Relaxed structures: Sb(0001) on CaCO3(10−14) (calcite structure)

The metal film is strained to fit the substrate, and the learned potential PET-MAD placed it. DFT then relaxed the substrate's upper half and the film's two nearest planes, with the rest of the film rigid.

The substrate's slab alone (18 C, 18 Ca and 54 O atoms), relaxed in r2SCAN+rVV10:
90
Lattice="-6.8274 -4.2417 0 7.9059 -12.7252 0 0 0 30.8488" pbc="T T F"
O 2.256 -12.354 5.501
O 6.512 -11.592 5.5
O -0.38 -8.112 5.501
O 3.876 -7.35 5.5
O -3.015 -3.87 5.501
O 1.241 -3.108 5.5
O 3.892 -13.764 6.095
O -0.853 -13.742 6.097
O -3.488 -9.5 6.097
O 1.256 -9.523 6.095
O -6.123 -5.259 6.097
O -1.379 -5.281 6.095
C -0.093 -14.79 6.181
C 3.29 -12.618 6.18
C -2.728 -10.549 6.181
C 0.655 -8.376 6.18
C -5.363 -6.307 6.181
C -1.981 -4.134 6.18
Ca 6.255 -13.734 6.256
Ca 0.221 -11.637 6.257
Ca 3.62 -9.492 6.256
Ca -2.414 -7.395 6.257
Ca 0.985 -5.25 6.256
Ca -5.049 -3.153 6.257
O 0.937 -14.739 6.98
O 3.794 -11.718 6.979
O -1.699 -10.497 6.98
O 1.159 -7.477 6.979
O -4.334 -6.256 6.98
O -1.476 -3.235 6.979
O 6.261 -12.989 8.45
O 3.626 -8.748 8.45
O 0.991 -4.506 8.45
O 0.89 -11.963 8.451
O -1.745 -7.721 8.451
O -4.381 -3.479 8.451
Ca 0.839 -14.176 9.227
O 3.185 -14.144 9.227
Ca 4.253 -12.055 9.227
C 1.229 -10.995 9.227
O 5.321 -9.966 9.227
Ca -1.796 -9.934 9.227
O 0.55 -9.902 9.227
C 4.642 -8.874 9.227
Ca 1.618 -7.813 9.227
C -1.407 -6.753 9.227
Ca -4.431 -5.693 9.227
O -2.085 -5.661 9.227
O 2.686 -5.724 9.227
C 2.007 -4.632 9.227
Ca -1.018 -3.572 9.227
C -4.042 -2.511 9.227
O 0.05 -1.483 9.227
C -0.628 -0.39 9.227
O 0.805 -16.397 10.007
O -1.841 -12.146 9.999
O 2.251 -11.116 9.998
O -4.498 -7.904 10.003
O -0.388 -6.86 10.006
O -3.029 -2.651 10.003
O 0.792 -13.513 11.434
O 2.191 -8.15 11.435
O 4.837 -12.456 11.471
O -1.897 -9.228 11.47
O -4.56 -5.518 11.54
O -0.911 -3.768 11.539
C 1.819 -13.509 12.236
Ca -1.161 -12.483 12.185
C 5.301 -11.494 12.222
Ca 2.249 -10.357 12.185
C -0.828 -9.243 12.221
Ca -3.855 -8.149 12.184
C 2.65 -7.229 12.235
Ca -0.329 -6.024 12.223
Ca -6.323 -3.991 12.222
Ca -2.966 -1.963 12.184
O 2.568 -14.568 12.28
O 4.627 -10.382 12.278
O -0.132 -10.341 12.275
O 2.032 -6.09 12.278
C -3.608 -5.186 12.374
C -0.197 -3.059 12.374
O -2.687 -6.056 12.611
O -0.572 -1.849 12.606
O 6.373 -11.649 12.876
O -0.491 -8.215 12.878
O -3.674 -4.048 12.939
O 0.79 -3.62 12.945
O 2.054 -12.497 12.959
O 3.662 -7.465 12.957

The substrate's slab alone (18 C, 18 Ca and 54 O atoms), relaxed in r2SCAN+rVV10:
90
Lattice="-6.8274 -4.2417 0 7.9059 -12.7252 0 0 0 30.8488" pbc="T T F"
O 2.256 -12.354 5.501
O 6.512 -11.592 5.5
O -0.38 -8.112 5.501
O 3.876 -7.35 5.5
O -3.015 -3.87 5.501
O 1.241 -3.108 5.5
O 3.892 -13.764 6.095
O -0.853 -13.742 6.097
O -3.488 -9.5 6.097
O 1.256 -9.523 6.095
O -6.123 -5.259 6.097
O -1.379 -5.281 6.095
C -0.093 -14.79 6.181
C 3.29 -12.618 6.18
C -2.728 -10.549 6.181
C 0.655 -8.376 6.18
C -5.363 -6.307 6.181
C -1.981 -4.134 6.18
Ca 6.255 -13.734 6.256
Ca 0.221 -11.637 6.257
Ca 3.62 -9.492 6.256
Ca -2.414 -7.395 6.257
Ca 0.985 -5.25 6.256
Ca -5.049 -3.153 6.257
O 0.937 -14.739 6.98
O 3.794 -11.718 6.979
O -1.699 -10.497 6.98
O 1.159 -7.477 6.979
O -4.334 -6.256 6.98
O -1.476 -3.235 6.979
O 6.261 -12.989 8.45
O 3.626 -8.748 8.45
O 0.991 -4.506 8.45
O 0.89 -11.963 8.451
O -1.745 -7.721 8.451
O -4.381 -3.479 8.451
Ca 0.839 -14.176 9.227
O 3.185 -14.144 9.227
Ca 4.253 -12.055 9.227
C 1.229 -10.995 9.227
O 5.321 -9.966 9.227
Ca -1.796 -9.934 9.227
O 0.55 -9.902 9.227
C 4.642 -8.874 9.227
Ca 1.618 -7.813 9.227
C -1.407 -6.753 9.227
Ca -4.431 -5.693 9.227
O -2.085 -5.661 9.227
O 2.686 -5.724 9.227
C 2.007 -4.632 9.227
Ca -1.018 -3.572 9.227
C -4.042 -2.511 9.227
O 0.05 -1.483 9.227
C -0.628 -0.39 9.227
O 0.788 -16.39 10.005
O -1.847 -12.148 10.005
O 2.246 -11.12 10.004
O -4.482 -7.907 10.005
O -0.389 -6.879 10.004
O -3.024 -2.637 10.004
O 0.751 -13.609 11.474
O 4.73 -12.402 11.468
O -1.884 -9.367 11.474
O 2.095 -8.16 11.468
O -4.519 -5.125 11.474
O -0.54 -3.918 11.468
Ca 1.455 -16.726 12.196
Ca -1.18 -12.484 12.196
Ca 2.253 -10.385 12.198
Ca -3.816 -8.242 12.196
Ca -0.382 -6.143 12.198
Ca -3.017 -1.901 12.198
C 1.782 -13.569 12.272
C 5.223 -11.503 12.274
C -0.853 -9.327 12.272
C 2.587 -7.261 12.274
C -3.489 -5.085 12.272
C -0.048 -3.02 12.274
O 2.534 -14.625 12.351
O -0.101 -10.383 12.351
O 4.616 -10.357 12.354
O -2.736 -6.141 12.351
O 1.981 -6.115 12.354
O -0.654 -1.874 12.354
O 2.018 -12.53 12.955
O 6.25 -11.765 12.965
O -0.617 -8.289 12.955
O 3.614 -7.523 12.965
O -3.252 -4.047 12.955
O 0.979 -3.281 12.965

The strained film alone (48 Sb atoms), relaxed in r2SCAN+rVV10:
48
Lattice="-6.8274 -4.2417 0 7.9059 -12.7252 0 0 0 30.8488" pbc="T T F"
Sb 2.113 -14.788 14.698
Sb -1.571 -12.667 14.698
Sb 5.526 -12.667 14.698
Sb 1.843 -10.546 14.698
Sb -1.84 -8.426 14.698
Sb -5.524 -6.305 14.698
Sb 1.573 -6.305 14.698
Sb -2.11 -4.184 14.698
Sb -0.275 -14.754 16.265
Sb 3.139 -12.633 16.265
Sb -0.544 -10.512 16.265
Sb -4.228 -8.391 16.265
Sb 2.869 -8.391 16.265
Sb -0.814 -6.27 16.265
Sb -4.497 -4.149 16.265
Sb -1.084 -2.028 16.265
Sb 0.946 -16.711 18.795
Sb 4.36 -14.59 18.795
Sb 0.676 -12.47 18.795
Sb -3.007 -10.349 18.795
Sb 4.09 -10.349 18.795
Sb 0.407 -8.228 18.795
Sb -3.277 -6.107 18.795
Sb 0.137 -3.986 18.795
Sb 1.994 -14.59 20.305
Sb -1.689 -12.469 20.305
Sb 5.408 -12.47 20.305
Sb 1.724 -10.349 20.305
Sb -1.959 -8.228 20.305
Sb -5.642 -6.107 20.305
Sb 1.455 -6.107 20.305
Sb -2.229 -3.986 20.305
Sb -0.372 -14.59 22.576
Sb 3.042 -12.47 22.576
Sb -0.641 -10.349 22.576
Sb -4.325 -8.228 22.576
Sb 2.772 -8.228 22.576
Sb -0.911 -6.107 22.576
Sb -4.594 -3.986 22.576
Sb -1.18 -1.865 22.576
Sb 0.946 -16.711 24.086
Sb 4.36 -14.59 24.086
Sb 0.676 -12.47 24.086
Sb -3.007 -10.349 24.086
Sb 4.09 -10.349 24.086
Sb 0.407 -8.228 24.086
Sb -3.277 -6.107 24.086
Sb 0.137 -3.986 24.086
